Relaxed crystal structures

LiCd2InS4 (Cm), relaxed in HSE06:
{"group": "Cm", "cell": {"a": 15.069, "b": 4.086, "c": 7.156, "beta": 118.16}, "sites": [["Li", "2a", 0, 0, 0], ["Cd", "2a", 0.2518, 0, 0.8978], ["Cd", "2a", 0.7484, 0, 0.4182], ["In", "2a", 0.5025, 0, 0.4757], ["S", "2a", 0.0562, 0, 0.7111], ["S", "2a", 0.3149, 0, 0.3016], ["S", "2a", 0.5594, 0, 0.2105], ["S", "2a", 0.8187, 0, 0.8101]]}

KInTe2 (I-42d), relaxed in HSE06:
{"group": "I-42d", "cell": {"a": 8.056, "c": 10.268}, "sites": [["In", "4a", 0, 0, 0], ["K", "4b", 0, 0, 0.5], ["Te", "8d", 0.18, 0.25, 0.125]]}

KNaIn2Te4 (I-4), relaxed in HSE06:
{"group": "I-4", "cell": {"a": 7.672, "c": 10.961}, "sites": [["In", "2a", 0, 0, 0], ["In", "2c", 0, 0.5, 0.25], ["K", "2b", 0, 0, 0.5], ["Na", "2d", 0, 0.5, 0.75], ["Te", "8g", 0.1949, 0.2365, 0.1365]]}

K2TlInTe4 (I-4), relaxed in HSE06:
{"group": "I-4", "cell": {"a": 8.103, "c": 10.348}, "sites": [["In", "2a", 0, 0, 0], ["Tl", "2c", 0, 0.5, 0.25], ["K", "2b", 0, 0, 0.5], ["K", "2d", 0, 0.5, 0.75], ["Te", "8g", 0.1824, 0.2468, 0.1224]]}

KBa2InTe4 (I-42m), relaxed in PBE:
{"group": "I-42m", "cell": {"a": 8.383, "c": 8.612}, "sites": [["In", "2a", 0, 0, 0], ["K", "2b", 0, 0, 0.5], ["Ba", "4c", 0, 0.5, 0], ["Te", "8i", 0.1974, 0.1974, 0.1947]]}

KCd2InTe4 (I-42m), relaxed in PBE:
{"group": "I-42m", "cell": {"a": 7.157, "c": 12.632}, "sites": [["In", "2a", 0, 0, 0], ["K", "2b", 0, 0, 0.5], ["Cd", "4d", 0, 0.5, 0.25], ["Te", "8i", 0.2206, 0.2206, 0.138]]}

NaInTe2 (I-42d), relaxed in HSE06:
{"group": "I-42d", "cell": {"a": 7.182, "c": 12.015}, "sites": [["In", "4a", 0, 0, 0], ["Na", "4b", 0, 0, 0.5], ["Te", "8d", 0.2134, 0.25, 0.125]]}

Na2TlInTe4 (I-4), relaxed in HSE06:
{"group": "I-4", "cell": {"a": 7.19, "c": 12.226}, "sites": [["In", "2a", 0, 0, 0], ["Tl", "2c", 0, 0.5, 0.25], ["Na", "2b", 0, 0, 0.5], ["Na", "2d", 0, 0.5, 0.75], ["Te", "8g", 0.2167, 0.2466, 0.1227]]}
